Relaxed structures from a DFT study of the reaction N2* → 2 N* on Mo(110) precovered with 12.5 NH per nm²

They can include metastable forms and reference structures, such as a clean host or a free molecule. Learned potentials proposed many of the starting structures, and made any amorphous part.

A slab (H14Mo64N14), relaxed in rev-vdW-DF2 with the first 32 atoms held:
92
Lattice="10.9074 0 0 -3.6358 10.2836 0 0 0 22.5" pbc="T T F"
Mo 0 0 6
Mo 2.727 0 6
Mo 5.454 0 6
Mo 8.181 0 6
Mo -0.909 2.571 6
Mo 1.818 2.571 6
Mo 4.545 2.571 6
Mo 7.272 2.571 6
Mo -1.818 5.142 6
Mo 0.909 5.142 6
Mo 3.636 5.142 6
Mo 6.363 5.142 6
Mo -2.727 7.713 6
Mo 0 7.713 6
Mo 2.727 7.713 6
Mo 5.454 7.713 6
Mo 0.909 1.285 8.226
Mo 3.636 1.285 8.226
Mo 6.363 1.285 8.226
Mo 9.089 1.285 8.226
Mo 0 3.856 8.226
Mo 2.727 3.856 8.226
Mo 5.454 3.856 8.226
Mo 8.181 3.856 8.226
Mo -0.909 6.427 8.226
Mo 1.818 6.427 8.226
Mo 4.545 6.427 8.226
Mo 7.272 6.427 8.226
Mo -1.818 8.998 8.226
Mo 0.909 8.998 8.226
Mo 3.636 8.998 8.226
Mo 6.363 8.998 8.226
Mo -0.872 2.513 10.445
Mo 0.934 5.111 10.419
Mo 6.372 5.137 10.44
Mo 9.103 5.077 10.417
Mo -2.7 7.644 10.426
Mo 0.04 7.661 10.445
Mo -3.606 10.222 10.43
Mo 5.419 0.028 10.545
Mo 8.19 0.01 10.453
Mo 1.878 2.551 10.475
Mo 4.527 2.591 10.528
Mo 7.273 2.573 10.453
Mo 3.629 5.184 10.469
Mo 5.454 7.715 10.475
Mo 2.705 7.752 10.472
Mo -0.868 10.241 10.465
Mo 1.016 0.922 12.631
Mo 0.097 3.562 12.603
Mo -0.792 6.031 12.62
Mo -1.697 8.604 12.635
Mo 8.265 3.736 12.739
Mo 7.383 6.316 12.738
Mo 4.639 6.598 12.698
Mo 3.718 9.129 12.748
Mo 9.196 1.174 12.753
Mo 6.438 1.426 12.77
Mo 5.489 4.026 12.77
Mo 2.667 4.314 12.763
Mo 1.784 6.845 12.753
Mo 6.505 8.906 12.75
Mo 3.547 1.788 12.97
Mo 0.837 9.466 12.962
N 2.575 0.009 13.746
N 1.634 2.658 13.722
N -0.095 7.658 13.718
N 10.526 0.242 13.997
N 7.728 0.467 14.007
N 9.625 2.821 13.954
N 6.796 3.061 14.006
N 8.712 5.372 13.968
N 5.88 5.649 13.992
N 7.805 7.933 13.987
N 5.005 8.167 13.981
N 2.293 8.455 14.035
N 4.991 0.836 14.1
N 4.034 3.48 14.087
H -0.093 7.631 14.747
H 1.623 2.67 14.752
H -1.113 10.27 14.776
H 10.555 0.224 15.024
H 7.752 0.419 15.033
H 9.691 2.795 14.978
H 6.822 3.032 15.033
H 8.738 5.346 14.994
H 5.9 5.67 15.018
H 7.84 7.891 15.013
H 5.061 8.123 15.005
H 5.145 0.874 15.116
H 4.127 3.525 15.11
H 2.436 8.429 15.053
